Relaxed structures: P-6m2 WC(10-11) on P63/mmc MnAs(10-10)

4 cells of WC(10-11) on 2 of MnAs(10-10), with [1-210] along [0001]; the film is strained by −1.4% and −2.1% in the plane and +1.1% along its normal. The learned potential PET-MAD placed the film on the substrate, for up to three pairs of terminations. DFT then relaxed up to 6 Å on each side of the interface, with the rest of the substrate held and the rest of the film rigid, and the same atoms of each slab alone.

The interface (16 As, 28 C, 16 Mn and 28 W atoms), relaxed in r2SCAN+rVV10:
88
Lattice="0 5.6858 0 -7.472 0 0 0 0 38.4" pbc="T T F"
As -3.736 1.421 6.608
As 0 1.421 6.608
Mn -5.604 0 7.686
Mn -1.868 0 7.686
Mn -5.604 2.843 7.686
Mn -1.868 2.843 7.686
As -3.736 4.264 8.764
As 0 4.264 8.764
As -5.604 1.421 9.843
As -1.868 1.421 9.843
Mn -3.736 0 10.921
Mn 0 0 10.921
Mn -3.736 2.843 10.921
Mn 0 2.843 10.921
As -5.604 4.264 12
As -1.868 4.264 12
As -3.736 1.421 13.079
As 0 1.421 13.079
Mn -1.886 2.849 14.139
Mn -5.622 5.68 14.14
Mn -1.847 0.007 14.153
Mn -5.582 2.836 14.153
As -7.467 4.205 15.216
As -3.731 4.324 15.217
As -5.61 1.412 16.299
As -1.874 1.433 16.299
Mn -3.709 2.886 17.281
Mn -7.446 5.644 17.277
Mn -3.766 0.176 17.4
Mn -0.03 2.667 17.399
As -5.629 4.16 18.249
As -1.89 4.37 18.249
W -0.06 0.78 19.953
W -3.796 2.057 19.953
W -0.064 3.58 19.996
W -3.8 4.941 19.996
C -5.413 0.712 20.314
C -1.677 2.124 20.314
C -5.387 3.566 20.347
C -1.651 4.956 20.345
W -2.149 0.712 21.861
W -5.885 2.124 21.862
W -2.153 3.537 21.869
W -5.889 4.985 21.869
C -0.023 0.704 22.177
C -3.759 2.132 22.177
C -0.015 3.544 22.183
C -3.751 4.978 22.183
W -4.238 0.71 23.776
W -0.502 2.126 23.776
W -4.238 3.551 23.773
W -0.502 4.971 23.773
C -2.1 0.709 24.074
C -5.836 2.127 24.074
C -2.1 3.55 24.079
C -5.836 4.971 24.079
W -6.327 0.707 25.665
W -2.591 2.128 25.665
W -6.327 3.55 25.665
W -2.591 4.971 25.665
C -4.189 0.709 25.983
C -0.453 2.13 25.983
C -4.189 3.552 25.983
C -0.453 4.973 25.983
W -0.952 0.707 27.575
W -4.688 2.128 27.575
W -0.952 3.55 27.575
W -4.688 4.971 27.575
C -6.285 0.707 27.886
C -2.549 2.129 27.886
C -6.285 3.55 27.886
C -2.549 4.972 27.886
W -3.045 0.707 29.497
W -6.781 2.129 29.497
W -3.045 3.55 29.497
W -6.781 4.971 29.497
C -0.914 0.707 29.798
C -4.65 2.128 29.798
C -0.914 3.55 29.798
C -4.65 4.971 29.798
W -5.159 0.707 31.367
W -1.423 2.129 31.367
W -5.159 3.55 31.367
W -1.423 4.971 31.367
C -2.983 0.71 31.661
C -6.719 2.132 31.661
C -2.983 3.553 31.661
C -6.719 4.975 31.661

The strained slab of P-6m2 WC(10-11) alone (28 C and 28 W atoms), relaxed in r2SCAN+rVV10:
56
Lattice="0 5.6858 0 -7.472 0 0 0 0 25.6" pbc="T T F"
W -0.053 0.711 6.991
W -3.789 2.133 6.991
W -0.053 3.554 6.991
W -3.789 4.976 6.991
C -5.38 0.711 7.246
C -1.644 2.133 7.246
C -5.38 3.554 7.246
C -1.644 4.976 7.246
W -2.132 0.711 8.832
W -5.868 2.133 8.832
W -2.132 3.554 8.832
W -5.868 4.976 8.832
C -7.471 0.711 9.105
C -3.735 2.133 9.105
C -7.471 3.554 9.105
C -3.735 4.976 9.105
W -4.225 0.711 10.72
W -0.489 2.133 10.72
W -4.225 3.554 10.72
W -0.489 4.976 10.72
C -2.086 0.711 11.027
C -5.822 2.132 11.027
C -2.086 3.554 11.027
C -5.822 4.975 11.027
W -6.318 0.711 12.613
W -2.582 2.132 12.613
W -6.318 3.554 12.613
W -2.582 4.975 12.613
C -4.179 0.713 12.931
C -0.443 2.134 12.931
C -4.179 3.556 12.931
C -0.443 4.977 12.931
W -0.943 0.711 14.523
W -4.679 2.132 14.523
W -0.943 3.554 14.523
W -4.679 4.975 14.523
C -6.276 0.711 14.834
C -2.54 2.133 14.834
C -6.276 3.554 14.834
C -2.54 4.976 14.834
W -3.036 0.711 16.445
W -6.772 2.132 16.445
W -3.036 3.554 16.445
W -6.772 4.975 16.445
C -0.905 0.71 16.746
C -4.641 2.132 16.746
C -0.905 3.553 16.746
C -4.641 4.975 16.746
W -5.15 0.711 18.315
W -1.414 2.132 18.315
W -5.15 3.554 18.315
W -1.414 4.975 18.315
C -2.974 0.714 18.609
C -6.71 2.136 18.609
C -2.974 3.557 18.609
C -6.71 4.979 18.609
